Relaxed structures from a DFT study of a regular O atom near the interface of amorphous SiO2 on amorphous InGaZnO4 (model 2)

They can include metastable forms and reference structures, such as a clean host or a free molecule. Learned potentials proposed many of the starting structures, and made any amorphous part.

A reaction's end (Ga20HIn20O150Si35Zn20, charge +1), relaxed in r2SCAN:
246
Lattice="11 0 0 0 11 0 0 0 26.7144" pbc="T T T"
In 8.383 5.791 0.079
In 10.972 9.055 0.069
Zn 8.988 1.174 0.247
O 6.947 1.463 0.177
O 3.499 9.087 0.163
O 7.22 3.966 0.545
Zn 10.694 3.523 0.617
O 6.702 6.917 0.746
Zn 5.83 0.167 0.936
O 6.744 9.488 0.89
O 9.71 10.566 1.033
Zn 2.648 7.585 1.23
Ga 2.502 10.541 1.153
O 9.708 7.819 1.278
Zn 2.329 2.543 1.727
O 3.943 6.266 1.689
O 4.189 0.088 1.816
O 9.501 2.421 1.808
O 1.415 9.182 1.841
O 1.007 4.08 2.002
O 9.07 5.344 2.103
In 8.436 9.222 2.22
O 1.594 0.86 2.265
Zn 10.691 6.58 2.335
Zn 10.519 0.737 2.484
In 7.866 3.469 2.587
In 5.715 6.658 2.584
O 1.466 6.833 2.945
O 3.491 3.325 2.987
In 2.821 5.253 3.167
O 6.588 2.03 3.397
O 7.46 7.652 3.452
Ga 4.525 10.285 3.47
O 6.744 5.08 3.648
O 8.877 10.762 3.583
Ga 1.606 8.573 3.655
O 3.505 8.775 3.744
In 0.043 3.65 3.774
Ga 8.5 6.006 3.849
O 6.326 10.186 3.764
Zn 4.78 2.393 4.012
O 10.984 1.669 4.267
Ga 7.328 0.672 4.417
Zn 1.816 0.859 4.357
O 9.147 4.132 4.437
O 4.425 6.25 4.41
O 10.059 6.806 4.439
O 3.857 0.627 4.556
O 0.849 9.979 4.64
H 9.659 1.579 4.94
O 1.516 4.67 5.071
Zn 6.895 8.673 5.101
Zn 9.941 10.49 5.194
Ga 5.715 5.14 5.325
O 8.789 1.478 5.495
Ga 3.719 7.708 5.452
O 4.562 3.619 5.619
O 1.795 7.779 5.569
O 5.067 8.989 5.968
Ga 2.733 3.626 6.106
In 0.234 6.335 6.135
O 6.646 6.75 6.108
O 8.396 9.537 6.106
O 6.355 0.914 6.204
O 2.208 1.843 6.17
O 7.024 4.243 6.415
In 4.43 0.003 6.5
In 9.04 3.381 6.482
Ga 1.121 9.467 6.506
O 10.941 10.939 6.91
O 3.991 6.655 7.016
O 9.521 5.396 7.135
Zn 6.151 2.696 7.246
O 2.729 9.897 7.242
Ga 7.706 5.84 7.331
Zn 7.916 0.399 7.378
Ga 0.813 1.486 7.376
O 10.862 3.055 7.482
Zn 5.563 7.731 7.507
O 10.879 8.305 7.464
Ga 9.069 8.812 7.655
O 2.79 4.093 7.879
O 8.065 2.26 8.098
O 1.084 6.082 8.193
Ga 2.984 5.938 8.348
O 8.14 7.427 8.403
O 4.462 0.628 8.525
Zn 3.346 2.475 8.818
Zn 0.168 4.449 8.818
O 8.387 10.128 8.798
O 1.668 1.404 9.017
O 5.415 3.051 8.985
O 5.417 8.771 9.031
O 7.203 5.215 9.056
Ga 0.677 7.791 9.243
In 3.534 9.727 9.164
O 2.589 7.747 9.538
Ga 8.616 2.671 9.809
O 4.183 5.746 9.786
Ga 8.723 6.128 9.819
Ga 5.662 4.629 9.91
O 0.498 9.553 10.036
O 9.982 1.478 10.125
Zn 9.822 10.545 10.083
O 9.489 4.349 10.172
O 10.319 7.05 10.216
In 6.997 8.882 10.339
In 5.282 1.34 10.417
Ga 0.721 1.95 10.476
O 1.044 3.801 10.75
O 3.663 2.615 10.796
O 3.487 10.605 11.037
O 7.358 2.118 11.079
Ga 3.712 7.074 11.113
O 7.89 7.065 11.189
O 6.077 10.609 11.293
O 8.7 9.694 11.534
Ga 2.745 3.912 11.617
O 5.909 4.709 11.737
In 1.572 10.096 11.734
O 5.331 7.86 11.829
Zn 10.567 4.627 11.93
O 0.918 1.091 12.069
O 2.995 5.675 12.207
In 9.66 7.909 12.255
O 2.735 8.26 12.269
In 7.59 0.354 12.47
Zn 6.953 3.367 12.652
In 4.401 9.641 12.743
O 10.81 6.275 12.82
In 6.696 6.376 12.78
Zn 1.484 7.037 13.166
O 0.315 9.04 13.282
O 2.582 3.405 13.379
O 6.17 1.839 13.47
O 8.1 4.713 13.512
O 10.353 3.446 13.607
O 8.989 0.714 13.83
O 8.177 7.546 13.831
O 2.44 10.486 13.781
In 0.963 2.074 13.874
O 5.637 10.476 14.154
In 3.459 5.049 14.252
O 5.27 6.207 14.386
Si 1.139 9.841 14.471
Si 9.185 4.084 14.577
Si 5.616 0.989 14.748
O 0.169 0.059 14.975
O 2.177 6.49 15.064
Si 9.524 10.975 15.132
O 4.153 1.508 15.226
O 8.971 9.483 15.312
O 8.306 3.017 15.425
Si 8.171 8.092 15.355
O 4.028 8.228 15.592
O 1.65 2.473 15.71
O 9.853 5.015 15.745
Si 5.298 7.223 15.69
O 1.437 8.901 15.739
O 6.6 8.137 15.774
O 6.603 1.145 16.035
Si 2.526 7.755 16.043
Si 3.169 2.397 16.135
O 3.892 3.966 16.139
O 9.191 0.776 16.484
Si 7.989 1.851 16.494
O 8.863 7.229 16.512
O 5.097 6.206 16.933
Si 9.395 5.824 17.083
Si 4.653 4.733 17.42
O 2.555 7.511 17.622
O 3.162 1.945 17.67
O 5.914 3.877 17.865
O 8.23 5.052 17.898
O 7.973 2.411 18.005
O 10.551 6.154 18.165
O 0.744 0.777 18.404
Si 7.397 3.821 18.525
O 3.623 4.831 18.632
Si 2.013 1.765 18.79
Si 2.571 7.915 19.192
O 1.39 3.178 19.265
O 9.854 9.775 19.259
O 2.989 9.451 19.457
Si 10.849 0.048 19.562
Si 10.849 6.544 19.72
O 1.119 7.534 19.765
O 2.887 1.075 19.97
O 3.638 7.035 20.006
O 7.369 3.859 20.135
Si 3.793 5.444 20.134
O 9.927 1.138 20.354
O 9.68 7.424 20.44
O 0.129 5.148 20.517
Si 2.551 10.598 20.527
Si 9.28 8.989 20.607
O 0.954 10.499 20.626
Si 1.259 3.986 20.663
O 5.261 5.236 20.695
O 2.662 4.725 21.026
O 7.687 9.053 20.97
Si 6.487 4.453 21.365
Si 9.389 0.593 21.793
O 0.991 2.867 21.802
O 9.812 9.979 21.84
O 7.766 0.549 21.891
O 3.176 10.482 21.985
O 7.33 5.487 22.246
Si 7.228 10.026 22.217
O 5.848 3.27 22.262
O 5.636 9.896 22.321
O 10.034 1.517 22.949
Si 4.385 10.627 23.022
Si 0.453 2.268 23.192
O 4.851 1.126 23.387
O 9.593 4.983 23.411
O 8.812 7.411 23.379
Si 8.241 5.889 23.517
Si 5.282 2.653 23.622
O 7.822 9.743 23.711
O 1.367 1.222 24.058
O 3.925 3.381 24.202
O 0.457 3.485 24.246
O 0.904 6.022 24.296
Si 8.852 8.682 24.383
O 3.875 9.946 24.39
Si 10.752 4.898 24.504
O 6.431 2.838 24.767
O 3.163 7.386 24.821
O 7.528 5.651 24.921
O 10.282 9.202 24.855
Si 2.017 6.396 25.407
Si 3.963 8.687 25.383
O 5.537 8.31 25.454
Si 1.178 1.289 25.678
Si 3.436 3.548 25.732
O 8.132 8.201 25.791
O 2.725 4.984 25.931
O 10.209 4.916 26.058
O 10.754 1.844 26.219
O 2.353 2.384 26.285
O 1.496 10.84 26.321
Si 6.339 2.926 26.385
Si 6.704 8.251 26.532
O 1.267 7.166 26.619
O 4.734 3.203 26.69

A reaction's end (Ga20HIn20O150Si35Zn20, charge +1), relaxed in r2SCAN:
246
Lattice="11 0 0 0 11 0 0 0 26.7144" pbc="T T T"
O 1.297 7.027 0.037
O 6.896 1.332 0.089
Zn 8.933 1.091 0.153
O 3.572 9.135 0.169
In 10.998 9.086 0.151
O 7.112 3.859 0.449
Zn 10.577 3.43 0.55
O 6.716 6.855 0.73
Zn 5.825 0.056 0.947
O 6.837 9.436 0.917
O 9.744 10.58 1.005
Ga 2.527 10.623 1.124
Zn 2.762 7.673 1.276
O 9.356 2.364 1.645
Zn 0.083 6.277 1.632
O 9.91 7.858 1.557
Zn 2.167 2.709 1.723
O 4.014 6.314 1.712
O 4.207 0.088 1.842
O 1.499 9.223 1.809
O 0.811 4.261 1.888
O 9.03 5.262 1.91
O 1.567 0.944 2.121
In 8.555 9.342 2.279
Zn 10.504 0.909 2.494
In 7.778 3.452 2.491
In 5.774 6.742 2.602
O 1.491 6.846 2.931
O 3.377 3.422 2.979
In 2.943 5.395 3.299
O 6.518 2.07 3.41
O 7.561 7.76 3.415
Ga 8.625 6.223 3.46
Ga 4.536 10.306 3.514
O 8.899 10.987 3.533
O 6.898 5.173 3.608
Ga 1.567 8.598 3.624
O 3.491 8.802 3.756
O 6.347 10.238 3.801
In 0.104 4 3.866
Zn 4.703 2.448 3.962
Zn 1.83 0.923 4.248
O 0.206 1.935 4.177
H 9.345 2.471 4.292
O 9.088 3.416 4.328
O 10.164 5.963 4.411
O 4.547 6.356 4.428
O 3.789 0.682 4.492
Ga 7.287 0.757 4.501
O 0.841 10.048 4.588
Zn 6.899 8.738 5.149
O 1.666 4.763 5.166
Zn 9.938 10.854 5.225
Ga 5.849 5.19 5.289
O 1.745 7.806 5.526
Ga 3.713 7.807 5.475
O 4.617 3.719 5.559
O 8.634 1.27 5.776
O 8.572 9.364 5.916
O 5.062 9.076 5.975
O 6.666 6.775 6.142
Ga 2.835 3.669 6.176
In 0.284 6.323 6.225
O 6.164 1.011 6.258
O 2.416 1.852 6.337
O 7.108 4.247 6.377
In 4.261 0.157 6.518
Ga 1.096 9.498 6.453
In 9.064 3.234 6.556
O 0.015 10.99 6.919
O 3.936 6.746 7.019
O 9.569 5.306 7.142
Zn 6.113 2.783 7.244
O 2.712 9.878 7.232
Ga 7.772 5.832 7.315
Zn 7.804 0.497 7.424
Ga 0.912 1.496 7.419
O 10.934 3.047 7.489
Zn 5.566 7.758 7.491
O 10.902 8.312 7.454
Ga 9.073 8.835 7.571
O 2.857 4.155 7.934
O 8.003 2.339 8.203
O 1.084 6.088 8.247
Ga 2.993 6.003 8.384
O 8.224 7.42 8.369
O 4.425 0.637 8.592
O 8.355 10.148 8.704
Zn 0.138 4.457 8.839
Zn 3.334 2.509 8.877
O 5.394 3.093 8.996
O 7.208 5.251 9.046
O 5.417 8.755 9.042
O 1.677 1.411 9.096
In 3.545 9.732 9.165
Ga 0.663 7.828 9.252
O 2.575 7.774 9.555
O 4.22 5.819 9.796
Ga 8.725 6.167 9.819
Ga 8.595 2.72 9.885
Ga 5.672 4.671 9.912
O 0.462 9.584 10.03
Zn 9.781 10.569 10.019
O 9.949 1.5 10.15
O 9.483 4.386 10.207
O 10.334 7.062 10.25
In 5.287 1.369 10.427
In 6.975 8.906 10.353
Ga 0.685 1.96 10.517
O 3.681 2.636 10.847
O 1.025 3.808 10.78
O 7.338 2.145 11.133
Ga 3.711 7.095 11.137
O 3.468 10.586 11.055
O 7.878 7.097 11.183
O 6.064 10.633 11.301
O 8.684 9.723 11.494
Ga 2.722 3.909 11.644
O 5.915 4.737 11.743
In 1.551 10.107 11.725
O 5.321 7.888 11.86
Zn 10.557 4.657 11.952
O 0.898 1.096 12.101
O 2.99 5.674 12.21
In 9.655 7.941 12.244
O 2.708 8.256 12.285
In 7.58 0.368 12.478
Zn 6.914 3.39 12.696
In 6.694 6.401 12.781
In 4.37 9.655 12.764
O 10.776 6.295 12.859
Zn 1.468 7.024 13.158
O 0.29 9.072 13.269
O 2.554 3.414 13.408
O 6.161 1.845 13.499
O 8.08 4.734 13.54
O 10.332 3.449 13.611
O 8.986 0.692 13.838
O 8.165 7.582 13.822
O 2.438 10.484 13.788
In 0.939 2.081 13.901
In 3.463 5.052 14.249
O 5.628 10.474 14.165
O 5.27 6.208 14.391
Si 1.131 9.843 14.465
Si 9.169 4.085 14.585
Si 5.605 0.983 14.765
O 0.17 0.06 14.991
O 2.166 6.478 15.05
Si 9.528 10.964 15.142
O 4.142 1.502 15.239
O 8.981 9.474 15.344
O 8.289 3.006 15.419
Si 8.162 8.095 15.357
O 4.015 8.224 15.588
O 1.635 2.459 15.738
Si 5.291 7.227 15.69
O 1.419 8.886 15.724
O 9.851 4.993 15.763
O 6.591 8.143 15.779
O 6.597 1.125 16.05
Si 2.51 7.743 16.022
Si 3.159 2.392 16.144
O 3.874 3.965 16.137
O 9.195 0.773 16.488
Si 7.985 1.836 16.487
O 8.842 7.208 16.502
O 5.089 6.209 16.934
Si 9.384 5.816 17.086
Si 4.648 4.73 17.406
O 2.53 7.476 17.598
O 3.172 1.935 17.68
O 5.911 3.863 17.823
O 8.223 5.045 17.908
O 7.976 2.397 17.996
O 10.536 6.159 18.168
O 0.744 0.777 18.421
Si 7.386 3.802 18.497
O 3.631 4.824 18.629
Si 2.022 1.758 18.797
Si 2.559 7.911 19.156
O 1.409 3.18 19.259
O 9.857 9.766 19.283
O 2.961 9.456 19.38
Si 10.85 0.043 19.575
Si 10.851 6.541 19.718
O 1.119 7.533 19.757
O 2.889 1.064 19.984
O 3.636 7.052 19.979
O 7.332 3.806 20.104
Si 3.797 5.462 20.119
O 9.92 1.126 20.369
O 0.137 5.145 20.51
O 9.697 7.416 20.466
Si 2.556 10.57 20.497
Si 9.303 8.98 20.637
O 0.96 10.49 20.634
Si 1.275 3.992 20.651
O 5.27 5.274 20.676
O 2.671 4.742 21.02
O 7.718 9.028 21.027
Si 6.483 4.454 21.319
Si 9.399 0.589 21.816
O 1.004 2.87 21.785
O 9.837 9.978 21.868
O 3.221 10.356 21.926
O 7.78 0.52 21.959
O 7.405 5.486 22.123
O 5.822 3.304 22.237
Si 7.275 9.987 22.289
O 5.689 9.833 22.395
O 10.037 1.542 22.95
Si 4.393 10.571 22.99
Si 0.469 2.274 23.174
O 4.791 1.106 23.262
O 9.637 4.976 23.37
Si 8.27 5.864 23.423
O 8.856 7.384 23.372
Si 5.232 2.619 23.551
O 7.89 9.703 23.782
O 1.375 1.204 24.013
O 3.881 3.333 24.159
O 0.501 3.496 24.227
O 0.936 6.032 24.353
Si 8.917 8.616 24.421
O 3.887 9.915 24.372
Si 10.78 4.9 24.482
O 6.381 2.74 24.701
O 7.454 5.577 24.762
O 3.181 7.373 24.929
O 10.35 9.106 24.913
Si 4.018 8.689 25.401
Si 2.058 6.342 25.476
O 5.602 8.327 25.472
Si 1.148 1.246 25.631
Si 3.4 3.466 25.693
O 8.207 8.073 25.822
O 2.772 4.932 25.944
O 10.179 4.913 26.018
O 10.699 1.783 26.114
O 2.27 2.373 26.249
Si 6.267 2.776 26.312
O 1.51 10.805 26.268
O 4.676 3.042 26.64
In 8.232 5.607 26.637
Si 6.771 8.213 26.554

A reaction's end (Ga20HIn20O150Si35Zn20, charge +1), relaxed in HSE06:
246
Lattice="11 0 0 0 11 0 0 0 26.7144" pbc="T T T"
In 8.351 5.702 0
O 3.561 9.094 0.135
In 10.993 9.065 0.088
Zn 9.011 1.158 0.2
O 6.916 1.419 0.225
O 7.221 3.906 0.528
Zn 10.745 3.523 0.595
O 6.715 6.843 0.719
Zn 5.818 0.014 0.827
O 6.827 9.416 0.889
O 9.744 10.588 1.018
Ga 2.547 10.551 1.113
Zn 2.677 7.598 1.213
O 9.778 7.912 1.379
O 9.501 2.411 1.731
Zn 2.358 2.583 1.703
O 3.964 6.28 1.692
O 4.237 0.059 1.809
O 1.473 9.197 1.814
O 1.001 4.076 2.03
O 9.052 5.376 2.042
O 1.66 0.879 2.18
In 8.498 9.275 2.286
Zn 10.584 0.778 2.421
Zn 10.711 6.587 2.352
In 7.968 3.514 2.525
In 5.732 6.645 2.568
O 3.571 3.381 2.906
O 1.499 6.853 2.939
In 2.848 5.281 3.175
O 7.444 7.655 3.444
Ga 4.558 10.279 3.474
O 6.76 5.073 3.626
Ga 1.641 8.605 3.637
O 8.921 10.834 3.59
O 3.537 8.78 3.731
O 6.705 2.237 3.823
In 0.09 3.656 3.833
Ga 8.486 6.014 3.808
O 6.356 10.252 3.752
Zn 4.625 2.396 4.115
O 0.151 1.673 4.201
Zn 1.907 0.841 4.303
O 9.149 4.054 4.367
O 4.435 6.275 4.398
O 10.063 6.718 4.413
Ga 7.417 0.515 4.639
O 3.875 0.617 4.553
H 6.899 2.794 4.598
O 0.938 10.03 4.622
Zn 10.152 0.149 5.141
O 1.53 4.684 5.084
Zn 6.864 8.628 5.115
Ga 5.699 5.161 5.326
Ga 3.706 7.717 5.456
O 1.782 7.794 5.545
O 4.509 3.7 5.606
O 8.69 1.349 5.747
O 5.045 8.99 5.963
In 0.219 6.37 6.138
O 6.618 6.689 6.125
O 8.247 9.583 6.087
O 2.306 1.87 6.237
Ga 2.717 3.68 6.18
O 6.227 0.93 6.294
O 7.035 4.161 6.332
In 9.086 3.271 6.441
Ga 1.107 9.492 6.47
In 4.377 0.006 6.559
O 0.023 10.991 6.924
O 3.956 6.676 7.023
O 9.531 5.311 7.053
Zn 6.203 2.687 7.341
Ga 7.733 5.767 7.291
O 2.716 9.882 7.269
Zn 7.936 0.44 7.411
Ga 0.9 1.507 7.427
O 10.85 8.344 7.422
O 10.905 3.048 7.462
Zn 5.551 7.723 7.515
Ga 9.017 8.84 7.555
O 2.772 4.153 7.939
O 8.065 2.324 8.172
O 1.04 6.12 8.179
O 8.191 7.381 8.298
Ga 2.951 6.007 8.384
O 4.422 0.625 8.597
Zn 0.102 4.483 8.771
O 8.387 10.105 8.793
Zn 3.336 2.53 8.886
O 5.386 3.077 9.024
O 7.179 5.238 9.026
O 5.415 8.769 9.044
O 1.674 1.448 9.091
Ga 0.633 7.839 9.226
In 3.531 9.719 9.196
O 2.55 7.749 9.539
O 4.181 5.797 9.802
Ga 8.687 6.191 9.792
Ga 8.613 2.716 9.863
Ga 5.65 4.671 9.917
O 0.494 9.585 10.046
Zn 9.81 10.561 10.066
O 9.963 1.504 10.177
O 9.477 4.407 10.161
O 10.281 7.108 10.211
In 6.985 8.954 10.342
In 5.262 1.358 10.442
Ga 0.696 1.97 10.531
O 1.025 3.806 10.809
O 3.682 2.647 10.863
O 7.35 2.153 11.117
O 3.467 10.572 11.071
Ga 3.689 7.077 11.151
O 7.842 7.124 11.159
O 6.075 10.65 11.303
O 8.684 9.73 11.537
Ga 2.714 3.908 11.673
O 5.932 4.754 11.735
In 1.551 10.104 11.755
Zn 10.546 4.658 11.935
O 5.288 7.883 11.873
O 0.919 1.101 12.115
O 2.992 5.669 12.237
In 9.627 7.942 12.24
O 2.691 8.255 12.276
In 7.59 0.395 12.467
Zn 6.911 3.393 12.688
O 10.765 6.314 12.806
In 6.671 6.417 12.775
In 4.358 9.637 12.776
Zn 1.442 7.051 13.189
O 0.291 9.052 13.294
O 2.55 3.43 13.437
O 6.167 1.836 13.491
O 10.325 3.451 13.61
O 8.069 4.722 13.56
O 8.146 7.569 13.819
O 2.424 10.466 13.8
O 8.957 0.678 13.862
In 0.934 2.099 13.907
O 5.587 10.479 14.168
In 3.441 5.07 14.279
O 5.256 6.206 14.4
Si 1.117 9.841 14.486
Si 9.164 4.076 14.593
Si 5.598 0.986 14.758
O 0.148 0.053 14.996
O 2.156 6.501 15.072
O 4.146 1.532 15.23
Si 9.508 10.948 15.156
O 8.976 9.452 15.342
O 8.31 2.992 15.441
Si 8.153 8.079 15.355
O 4.014 8.222 15.603
O 1.636 2.448 15.739
Si 5.284 7.221 15.7
O 9.857 4.988 15.759
O 6.585 8.132 15.782
O 1.422 8.9 15.752
O 6.586 1.131 16.043
Si 2.512 7.759 16.05
Si 3.158 2.399 16.147
O 3.861 3.975 16.158
O 9.166 0.744 16.506
Si 7.974 1.825 16.5
O 8.829 7.187 16.494
O 5.078 6.207 16.942
Si 9.394 5.807 17.084
Si 4.651 4.73 17.423
O 2.547 7.498 17.623
O 3.174 1.932 17.676
O 5.927 3.88 17.822
O 8.252 5.026 17.916
O 7.957 2.387 18.008
O 10.548 6.17 18.153
O 0.757 0.772 18.421
Si 7.393 3.804 18.509
O 3.657 4.814 18.662
Si 2.03 1.754 18.797
Si 2.578 7.903 19.189
O 1.416 3.17 19.266
O 9.876 9.771 19.264
O 2.989 9.439 19.441
Si 10.866 0.041 19.573
Si 10.856 6.538 19.707
O 1.135 7.511 19.769
O 2.904 1.058 19.973
O 3.655 7.034 20
O 7.335 3.84 20.113
Si 3.8 5.446 20.154
O 9.938 1.122 20.365
O 9.7 7.422 20.437
O 0.124 5.134 20.488
Si 2.567 10.58 20.519
Si 9.305 8.983 20.605
O 0.972 10.492 20.633
Si 1.262 3.988 20.652
O 5.247 5.234 20.759
O 2.648 4.743 21.029
O 7.716 9.043 20.971
Si 6.5 4.447 21.359
Si 9.414 0.578 21.805
O 0.99 2.873 21.789
O 9.834 9.966 21.843
O 7.796 0.525 21.928
O 3.209 10.436 21.965
O 7.388 5.486 22.184
Si 7.267 9.998 22.231
O 5.914 3.263 22.282
O 5.677 9.88 22.316
O 10.058 1.51 22.951
Si 4.417 10.606 22.994
Si 0.472 2.269 23.18
O 4.851 1.116 23.339
O 9.632 4.963 23.386
O 8.861 7.377 23.373
Si 8.277 5.86 23.471
Si 5.31 2.625 23.609
O 7.848 9.688 23.725
O 1.395 1.226 24.031
O 3.968 3.377 24.18
O 0.49 3.485 24.234
O 0.933 6.021 24.284
Si 8.889 8.634 24.387
O 3.937 9.93 24.372
Si 10.785 4.896 24.484
O 6.443 2.744 24.778
O 7.527 5.585 24.847
O 3.211 7.379 24.8
O 10.298 9.176 24.879
Si 2.053 6.403 25.384
Si 4.019 8.672 25.363
O 5.594 8.3 25.458
Si 1.213 1.29 25.65
Si 3.459 3.551 25.697
O 8.183 8.094 25.786
O 2.761 4.99 25.897
O 10.22 4.913 26.03
O 10.793 1.843 26.192
O 2.373 2.399 26.247
O 1.543 10.842 26.279
Si 6.325 2.861 26.387
Si 6.76 8.187 26.533
O 1.31 7.177 26.591
O 4.739 3.196 26.67

A reaction's end (Ga20HIn20O150Si35Zn20, charge +1), relaxed in HSE06:
246
Lattice="11 0 0 0 11 0 0 0 26.7144" pbc="T T T"
In 0.071 8.982 0.001
Zn 8.984 1.046 0.141
O 6.941 1.345 0.079
O 3.575 9.068 0.117
O 7.236 3.856 0.473
Zn 10.614 3.431 0.579
O 6.771 6.865 0.713
Zn 5.843 0.03 0.85
O 6.855 9.412 0.893
O 9.781 10.468 0.902
Ga 2.571 10.536 1.092
Zn 2.744 7.583 1.228
O 9.89 7.73 1.255
Zn 2.236 2.662 1.625
O 9.43 2.284 1.708
O 4.052 6.287 1.724
O 4.249 0.023 1.812
O 1.491 9.189 1.798
O 0.834 4.13 1.984
O 9.036 5.294 2.018
O 1.643 0.898 2.115
Zn 10.872 6.33 2.13
In 8.626 9.1 2.145
Zn 10.616 0.72 2.322
In 7.908 3.461 2.527
In 5.812 6.7 2.584
O 3.44 3.389 2.863
O 1.564 6.829 2.909
O 6.609 2.026 3.321
In 2.959 5.329 3.263
O 7.551 7.667 3.437
O 9.085 10.713 3.429
Ga 4.578 10.299 3.508
O 6.795 5.102 3.643
Ga 1.633 8.583 3.62
O 3.531 8.816 3.747
Ga 8.565 5.988 3.761
O 6.385 10.219 3.781
Zn 4.762 2.457 3.851
In 0.121 3.651 3.865
Ga 7.577 0.613 4.011
Zn 1.911 0.817 4.179
O 0.156 1.659 4.213
O 9.15 4.013 4.341
O 4.496 6.36 4.431
O 10.164 6.619 4.362
O 3.886 0.694 4.501
O 0.93 10.029 4.597
Zn 10.097 0.159 5.127
O 1.595 4.654 5.075
Zn 6.897 8.716 5.126
Ga 5.752 5.185 5.309
O 4.541 3.723 5.412
O 8.427 1.311 5.534
O 1.779 7.804 5.524
Ga 3.722 7.803 5.478
H 6.269 1.484 5.746
O 5.015 9.128 5.988
Ga 2.82 3.64 6.126
In 0.263 6.355 6.107
O 6.643 6.762 6.134
O 8.307 9.592 6.133
O 2.392 1.819 6.315
In 8.981 3.241 6.326
O 7.007 4.234 6.434
Ga 1.051 9.496 6.446
In 4.085 0.197 6.575
O 5.994 1.163 6.608
O 10.961 0.021 6.887
O 3.952 6.766 7.046
O 9.517 5.314 7.057
Zn 7.907 0.371 7.281
O 10.863 3.058 7.26
Ga 7.724 5.821 7.33
O 2.623 9.881 7.3
Ga 0.86 1.531 7.399
O 10.856 8.342 7.441
Zn 5.559 7.816 7.489
Zn 6.261 2.89 7.619
Ga 9.037 8.834 7.607
O 2.928 4.161 7.865
O 8.119 2.279 8.122
O 1.048 6.083 8.144
Ga 2.963 6.001 8.369
O 8.193 7.392 8.355
Zn 10.865 4.543 8.556
O 4.306 0.63 8.651
O 8.373 10.126 8.796
Zn 3.288 2.566 8.927
O 1.595 1.541 9.07
O 7.148 5.25 9.073
O 5.412 8.764 9.082
O 5.371 3.068 9.24
Ga 0.637 7.834 9.235
In 3.52 9.685 9.2
O 2.535 7.739 9.541
Ga 8.621 2.696 9.848
O 4.147 5.792 9.836
Ga 8.675 6.198 9.838
Ga 5.638 4.714 10.02
O 0.509 9.593 10.047
Zn 9.825 10.571 10.046
O 9.482 4.407 10.101
O 9.973 1.505 10.175
O 10.283 7.11 10.221
In 6.997 8.979 10.351
In 5.098 1.284 10.548
Ga 0.688 2.01 10.572
O 3.54 2.591 10.915
O 1.005 3.812 10.927
O 7.404 2.197 11.147
O 3.489 10.565 11.095
Ga 3.672 7.076 11.176
O 7.837 7.139 11.196
O 6.098 10.66 11.33
O 8.706 9.747 11.53
Ga 2.684 3.92 11.744
O 5.888 4.78 11.83
In 1.548 10.12 11.77
Zn 10.552 4.687 11.938
O 5.267 7.878 11.909
O 0.907 1.101 12.14
O 2.976 5.685 12.281
In 9.622 7.969 12.268
O 2.665 8.263 12.274
In 7.641 0.45 12.427
Zn 6.925 3.402 12.707
O 10.741 6.334 12.829
In 6.672 6.445 12.827
In 4.344 9.613 12.827
Zn 1.427 7.056 13.21
O 0.286 9.065 13.316
O 6.159 1.823 13.472
O 2.576 3.444 13.51
O 10.324 3.464 13.623
O 8.078 4.752 13.563
O 2.428 10.462 13.814
O 8.964 0.689 13.871
In 0.933 2.121 13.929
O 8.138 7.613 13.851
O 5.552 10.474 14.209
In 3.462 5.103 14.312
O 5.268 6.241 14.451
Si 1.116 9.853 14.505
Si 9.167 4.098 14.598
Si 5.595 0.99 14.756
O 0.155 0.072 15.008
O 2.157 6.528 15.083
O 4.155 1.566 15.233
Si 9.516 10.972 15.169
O 8.293 3.022 15.436
Si 8.155 8.111 15.391
O 8.983 9.48 15.382
O 4.013 8.249 15.636
Si 5.288 7.255 15.749
O 1.633 2.443 15.769
O 9.863 5.004 15.765
O 6.592 8.162 15.837
O 1.418 8.921 15.778
O 6.595 1.141 16.033
Si 2.508 7.779 16.07
Si 3.162 2.42 16.154
O 3.855 4.003 16.179
O 9.18 0.785 16.509
Si 7.973 1.849 16.494
O 8.845 7.207 16.511
O 5.071 6.237 16.986
Si 9.404 5.821 17.09
Si 4.645 4.752 17.445
O 2.537 7.495 17.638
O 3.198 1.954 17.685
O 5.926 3.902 17.825
O 8.256 5.045 17.916
O 7.952 2.406 18.003
O 10.567 6.169 18.154
O 0.779 0.784 18.411
Si 7.394 3.822 18.503
O 3.653 4.825 18.684
Si 2.047 1.768 18.796
Si 2.574 7.912 19.2
O 9.896 9.775 19.236
O 1.428 3.181 19.27
O 2.987 9.451 19.43
Si 10.878 0.052 19.554
Si 10.862 6.542 19.709
O 1.133 7.524 19.785
O 2.916 1.07 19.975
O 3.649 7.05 20.02
O 7.34 3.851 20.105
Si 3.8 5.462 20.172
O 9.938 1.131 20.334
O 9.694 7.425 20.418
O 0.131 5.141 20.494
Si 2.572 10.59 20.511
Si 9.308 8.99 20.572
O 0.976 10.512 20.628
Si 1.27 3.995 20.657
O 5.256 5.263 20.76
O 7.718 9.052 20.931
O 2.653 4.752 21.048
Si 6.494 4.441 21.348
Si 9.406 0.585 21.77
O 0.992 2.876 21.788
O 9.832 9.976 21.809
O 7.787 0.532 21.883
O 3.219 10.425 21.953
O 5.874 3.238 22.222
O 7.388 5.449 22.198
Si 7.276 10.001 22.198
O 5.689 9.852 22.302
O 10.047 1.506 22.926
Si 4.429 10.579 22.98
Si 0.464 2.254 23.166
O 4.873 1.084 23.331
O 8.834 7.386 23.329
O 9.647 4.983 23.393
Si 8.281 5.864 23.466
Si 5.309 2.604 23.566
O 7.884 9.715 23.688
O 1.388 1.201 24.005
O 3.958 3.335 24.147
O 0.469 3.451 24.238
O 0.969 5.976 24.303
Si 8.91 8.64 24.343
O 3.939 9.897 24.35
Si 10.794 4.876 24.492
O 6.46 2.774 24.706
O 7.534 5.616 24.847
O 3.245 7.341 24.79
O 10.354 9.12 24.801
Si 4.038 8.647 25.346
Si 2.107 6.35 25.385
O 5.615 8.292 25.443
Si 1.212 1.253 25.623
Si 3.481 3.497 25.675
O 8.207 8.153 25.758
O 2.825 4.95 25.903
O 10.223 4.884 26.033
O 10.783 1.772 26.175
O 2.356 2.382 26.223
O 1.58 10.81 26.245
Si 6.356 2.816 26.32
Si 6.789 8.202 26.509
O 4.761 3.101 26.627
O 1.377 7.116 26.606
In 8.352 5.668 26.709
